Relaxed structures from a DFT study of the reaction F* + H* → HF(g) (recombinative desorption) at an atom of a step's edge and a top atom bonded to it (C-F and Si-H) on otherwise H-covered 4H-SiC(0001) with bilayer steps

They can include metastable forms and reference structures, such as a clean host or a free molecule. Learned potentials proposed many of the starting structures, and made any amorphous part.

A slab (C80FH63Si80), relaxed in r2SCAN+rVV10 with the first 96 atoms held:
224
Lattice="12.2996 0 0 0 21.3035 0 0 0 20" pbc="T T F"
H 0 1.775 6
H 3.075 1.775 6
H 6.15 1.775 6
H 9.225 1.775 6
H 1.537 4.438 6
H 4.612 4.438 6
H 7.687 4.438 6
H 10.762 4.438 6
H 0 7.101 6
H 3.075 7.101 6
H 6.15 7.101 6
H 9.225 7.101 6
H 1.537 9.764 6
H 4.612 9.764 6
H 7.687 9.764 6
H 10.762 9.764 6
H 0 12.427 6
H 3.075 12.427 6
H 6.15 12.427 6
H 9.225 12.427 6
H 1.537 15.09 6
H 4.612 15.09 6
H 7.687 15.09 6
H 10.762 15.09 6
H 0 17.753 6
H 3.075 17.753 6
H 6.15 17.753 6
H 9.225 17.753 6
H 1.537 20.416 6
H 4.612 20.416 6
H 7.687 20.416 6
H 10.762 20.416 6
C 0 1.775 7.08
C 3.075 1.775 7.08
C 6.15 1.775 7.08
C 9.225 1.775 7.08
C 1.537 4.438 7.08
C 4.612 4.438 7.08
C 7.687 4.438 7.08
C 10.762 4.438 7.08
C 0 7.101 7.08
C 3.075 7.101 7.08
C 6.15 7.101 7.08
C 9.225 7.101 7.08
C 1.537 9.764 7.08
C 4.612 9.764 7.08
C 7.687 9.764 7.08
C 10.762 9.764 7.08
C 0 12.427 7.08
C 3.075 12.427 7.08
C 6.15 12.427 7.08
C 9.225 12.427 7.08
C 1.537 15.09 7.08
C 4.612 15.09 7.08
C 7.687 15.09 7.08
C 10.762 15.09 7.08
C 0 17.753 7.08
C 3.075 17.753 7.08
C 6.15 17.753 7.08
C 9.225 17.753 7.08
C 1.537 20.416 7.08
C 4.612 20.416 7.08
C 7.687 20.416 7.08
C 10.762 20.416 7.08
Si 0 0 7.707
Si 3.075 0 7.707
Si 6.15 0 7.707
Si 9.225 0 7.707
Si 1.537 2.663 7.707
Si 4.612 2.663 7.707
Si 7.687 2.663 7.707
Si 10.762 2.663 7.707
Si 0 5.326 7.707
Si 3.075 5.326 7.707
Si 6.15 5.326 7.707
Si 9.225 5.326 7.707
Si 1.537 7.989 7.707
Si 4.612 7.989 7.707
Si 7.687 7.989 7.707
Si 10.762 7.989 7.707
Si 0 10.652 7.707
Si 3.075 10.652 7.707
Si 6.15 10.652 7.707
Si 9.225 10.652 7.707
Si 1.537 13.315 7.707
Si 4.612 13.315 7.707
Si 7.687 13.315 7.707
Si 10.762 13.315 7.707
Si 0 15.978 7.707
Si 3.075 15.978 7.707
Si 6.15 15.978 7.707
Si 9.225 15.978 7.707
Si 1.537 18.641 7.707
Si 4.612 18.641 7.707
Si 7.687 18.641 7.707
Si 10.762 18.641 7.707
C 0 0.006 9.546
C 3.075 0.005 9.546
C 6.15 0.005 9.546
C 9.225 0.006 9.546
C 1.537 2.648 9.578
C 4.612 2.648 9.578
C 7.687 2.648 9.578
C 10.762 2.649 9.578
C 0 5.297 9.601
C 3.075 5.295 9.601
C 6.15 5.295 9.601
C 9.225 5.297 9.601
C 1.538 7.968 9.604
C 4.612 7.964 9.608
C 7.687 7.968 9.604
C 10.762 7.968 9.603
C 0.001 10.644 9.61
C 3.074 10.649 9.614
C 6.15 10.649 9.614
C 9.224 10.644 9.61
C 1.534 13.324 9.587
C 4.612 13.322 9.597
C 7.691 13.323 9.587
C 10.762 13.32 9.595
C -0.001 15.996 9.599
C 3.075 15.995 9.6
C 6.15 15.995 9.6
C 9.225 15.996 9.599
C 1.537 18.677 9.649
C 4.612 18.676 9.649
C 7.687 18.677 9.649
C 10.762 18.677 9.649
Si 0 1.755 10.172
Si 3.075 1.754 10.172
Si 6.15 1.754 10.172
Si 9.225 1.755 10.172
Si 1.537 4.398 10.229
Si 4.612 4.398 10.23
Si 7.688 4.398 10.229
Si 10.762 4.399 10.23
Si 0 7.066 10.234
Si 3.072 7.062 10.233
Si 6.153 7.062 10.233
Si 9.225 7.066 10.234
Si 1.539 9.745 10.247
Si 4.612 9.746 10.226
Si 7.686 9.745 10.247
Si 10.762 9.745 10.244
Si 0.001 12.431 10.205
Si 3.069 12.44 10.215
Si 6.156 12.44 10.215
Si 9.223 12.431 10.205
Si 1.536 15.1 10.212
Si 4.612 15.101 10.216
Si 7.688 15.1 10.212
Si 10.762 15.101 10.214
Si 0 17.771 10.244
Si 3.075 17.771 10.245
Si 6.15 17.771 10.245
Si 9.225 17.771 10.244
Si 1.537 20.495 10.256
Si 4.612 20.495 10.256
Si 7.687 20.495 10.256
Si 10.762 20.495 10.256
H 0.004 12.464 11.697
H 3.025 12.502 11.697
H 6.2 12.502 11.697
H 9.22 12.464 11.697
H 1.535 15.089 11.702
H 4.613 15.098 11.705
H 7.689 15.09 11.702
H 10.762 15.093 11.704
H 0 17.736 11.736
H 3.075 17.736 11.736
H 6.15 17.737 11.736
H 9.225 17.737 11.736
C -0.001 1.585 12.048
C 3.075 1.584 12.048
C 6.15 1.584 12.048
C 9.225 1.585 12.048
C 1.536 4.288 12.116
C 4.612 4.288 12.117
C 7.689 4.288 12.116
C 10.762 4.292 12.117
C 0 6.991 12.122
C 3.073 6.977 12.121
C 6.151 6.977 12.121
C 9.225 6.991 12.122
C 1.538 9.634 12.124
C 4.612 9.594 12.12
C 7.686 9.634 12.124
C 10.762 9.635 12.12
Si 1.537 0.516 12.346
Si 4.612 0.516 12.346
Si 7.688 0.516 12.346
Si 10.762 0.515 12.346
H 10.762 10.65 12.543
H 1.553 10.645 12.554
H 7.673 10.645 12.554
Si 3.074 3.358 12.719
Si 6.151 3.358 12.719
Si 9.226 3.359 12.719
Si 12.298 3.359 12.719
Si 1.532 6.076 12.735
Si 4.612 6.075 12.737
Si 7.693 6.076 12.735
Si 10.762 6.084 12.735
F 4.613 10.916 12.718
Si 3.054 8.742 12.76
Si 6.171 8.741 12.76
Si 9.227 8.769 12.752
Si 12.298 8.769 12.752
H 1.537 21.199 13.697
H 4.612 21.199 13.698
H 7.688 21.2 13.698
H 10.763 21.198 13.697
H -0.001 3.348 14.209
H 3.074 3.349 14.209
H 6.151 3.349 14.209
H 9.225 3.348 14.209
H 1.535 6.087 14.226
H 4.613 6.088 14.227
H 7.689 6.087 14.226
H 10.762 6.091 14.226
H 3.084 8.775 14.248
H 6.14 8.775 14.248
H 9.227 8.769 14.243
H 12.297 8.769 14.243

A slab (C80H62Si80), relaxed in r2SCAN+rVV10 with the first 96 atoms held:
222
Lattice="12.2996 0 0 0 21.3035 0 0 0 20" pbc="T T F"
H 0 1.775 6
H 3.075 1.775 6
H 6.15 1.775 6
H 9.225 1.775 6
H 1.537 4.438 6
H 4.612 4.438 6
H 7.687 4.438 6
H 10.762 4.438 6
H 0 7.101 6
H 3.075 7.101 6
H 6.15 7.101 6
H 9.225 7.101 6
H 1.537 9.764 6
H 4.612 9.764 6
H 7.687 9.764 6
H 10.762 9.764 6
H 0 12.427 6
H 3.075 12.427 6
H 6.15 12.427 6
H 9.225 12.427 6
H 1.537 15.09 6
H 4.612 15.09 6
H 7.687 15.09 6
H 10.762 15.09 6
H 0 17.753 6
H 3.075 17.753 6
H 6.15 17.753 6
H 9.225 17.753 6
H 1.537 20.416 6
H 4.612 20.416 6
H 7.687 20.416 6
H 10.762 20.416 6
C 0 1.775 7.08
C 3.075 1.775 7.08
C 6.15 1.775 7.08
C 9.225 1.775 7.08
C 1.537 4.438 7.08
C 4.612 4.438 7.08
C 7.687 4.438 7.08
C 10.762 4.438 7.08
C 0 7.101 7.08
C 3.075 7.101 7.08
C 6.15 7.101 7.08
C 9.225 7.101 7.08
C 1.537 9.764 7.08
C 4.612 9.764 7.08
C 7.687 9.764 7.08
C 10.762 9.764 7.08
C 0 12.427 7.08
C 3.075 12.427 7.08
C 6.15 12.427 7.08
C 9.225 12.427 7.08
C 1.537 15.09 7.08
C 4.612 15.09 7.08
C 7.687 15.09 7.08
C 10.762 15.09 7.08
C 0 17.753 7.08
C 3.075 17.753 7.08
C 6.15 17.753 7.08
C 9.225 17.753 7.08
C 1.537 20.416 7.08
C 4.612 20.416 7.08
C 7.687 20.416 7.08
C 10.762 20.416 7.08
Si 0 0 7.707
Si 3.075 0 7.707
Si 6.15 0 7.707
Si 9.225 0 7.707
Si 1.537 2.663 7.707
Si 4.612 2.663 7.707
Si 7.687 2.663 7.707
Si 10.762 2.663 7.707
Si 0 5.326 7.707
Si 3.075 5.326 7.707
Si 6.15 5.326 7.707
Si 9.225 5.326 7.707
Si 1.537 7.989 7.707
Si 4.612 7.989 7.707
Si 7.687 7.989 7.707
Si 10.762 7.989 7.707
Si 0 10.652 7.707
Si 3.075 10.652 7.707
Si 6.15 10.652 7.707
Si 9.225 10.652 7.707
Si 1.537 13.315 7.707
Si 4.612 13.315 7.707
Si 7.687 13.315 7.707
Si 10.762 13.315 7.707
Si 0 15.978 7.707
Si 3.075 15.978 7.707
Si 6.15 15.978 7.707
Si 9.225 15.978 7.707
Si 1.537 18.641 7.707
Si 4.612 18.641 7.707
Si 7.687 18.641 7.707
Si 10.762 18.641 7.707
C 0 0.006 9.546
C 3.075 0.007 9.546
C 6.15 0.007 9.546
C 9.225 0.007 9.546
C 1.537 2.649 9.578
C 10.762 2.65 9.579
C 4.613 2.65 9.579
C 7.687 2.651 9.579
C 0 5.297 9.601
C 3.074 5.296 9.6
C 6.15 5.296 9.609
C 9.225 5.298 9.603
C 1.537 7.969 9.602
C 4.608 7.975 9.593
C 7.687 7.968 9.606
C 10.761 7.968 9.604
C 0.001 10.644 9.609
C 3.072 10.649 9.608
C 6.155 10.648 9.609
C 9.232 10.647 9.609
C 1.537 13.322 9.593
C 4.613 13.32 9.598
C 7.689 13.323 9.593
C 10.763 13.321 9.595
C 0 15.996 9.6
C 3.075 15.995 9.6
C 6.15 15.995 9.6
C 9.225 15.996 9.6
C 1.538 18.677 9.649
C 4.613 18.677 9.649
C 7.687 18.678 9.649
C 10.762 18.678 9.649
Si 0 1.756 10.172
Si 3.074 1.756 10.171
Si 6.15 1.756 10.172
Si 9.225 1.756 10.172
Si 1.537 4.4 10.23
Si 4.606 4.399 10.232
Si 7.691 4.399 10.234
Si 10.764 4.4 10.23
Si 0.003 7.067 10.234
Si 3.076 7.068 10.235
Si 6.137 7.069 10.212
Si 9.228 7.065 10.234
Si 1.542 9.746 10.247
Si 10.769 9.745 10.245
Si 7.694 9.754 10.212
Si 0.003 12.43 10.206
Si 3.075 12.429 10.22
Si 6.151 12.432 10.218
Si 9.225 12.435 10.205
Si 1.538 15.099 10.213
Si 4.613 15.099 10.215
Si 7.688 15.101 10.213
Si 10.763 15.102 10.213
Si 0 17.771 10.244
Si 3.075 17.771 10.244
Si 6.15 17.771 10.244
Si 9.225 17.772 10.244
Si 4.608 9.772 10.283
Si 1.538 20.496 10.256
Si 4.612 20.496 10.257
Si 7.687 20.496 10.256
Si 10.762 20.496 10.256
H -0.001 12.464 11.698
H 3.06 12.475 11.706
H 6.171 12.475 11.705
H 9.223 12.46 11.698
H 1.536 15.093 11.704
H 4.613 15.099 11.705
H 7.689 15.093 11.703
H 10.762 15.094 11.704
H 0 17.737 11.736
H 3.075 17.737 11.736
H 6.151 17.738 11.736
H 9.225 17.738 11.736
C -0.001 1.585 12.047
C 3.075 1.587 12.047
C 6.15 1.589 12.048
C 9.225 1.586 12.048
C 1.534 4.289 12.117
C 4.612 4.294 12.119
C 7.69 4.293 12.122
C 10.762 4.293 12.118
C 0 6.992 12.121
C 3.064 6.986 12.12
C 9.227 6.992 12.124
C 1.544 9.634 12.118
C 4.6 9.644 12.116
C 7.693 9.639 12.117
C 10.763 9.635 12.123
C 6.157 6.984 12.161
Si 1.537 0.518 12.346
Si 4.612 0.518 12.346
Si 7.687 0.518 12.346
Si 10.762 0.516 12.346
Si 6.089 8.808 12.414
H 1.554 10.649 12.54
H 10.765 10.65 12.545
H 7.637 10.659 12.516
Si 0 3.36 12.719
Si 3.072 3.361 12.719
Si 6.149 3.363 12.721
Si 9.228 3.359 12.721
Si 1.536 6.084 12.734
Si 4.587 6.082 12.741
Si 7.706 6.076 12.749
Si 10.769 6.085 12.735
Si 3.108 8.79 12.737
Si 0.012 8.771 12.751
Si 9.232 8.764 12.752
H 1.538 21.201 13.697
H 4.613 21.202 13.698
H 7.687 21.203 13.698
H 10.761 21.2 13.697
H 3.074 3.349 14.21
H 9.227 3.347 14.211
H 12.298 3.347 14.21
H 6.149 3.352 14.211
H 1.53 6.086 14.225
H 4.598 6.078 14.231
H 7.712 6.078 14.24
H 10.762 6.094 14.227
H 0 8.77 14.241
H 3.076 8.759 14.227
H 9.213 8.777 14.242
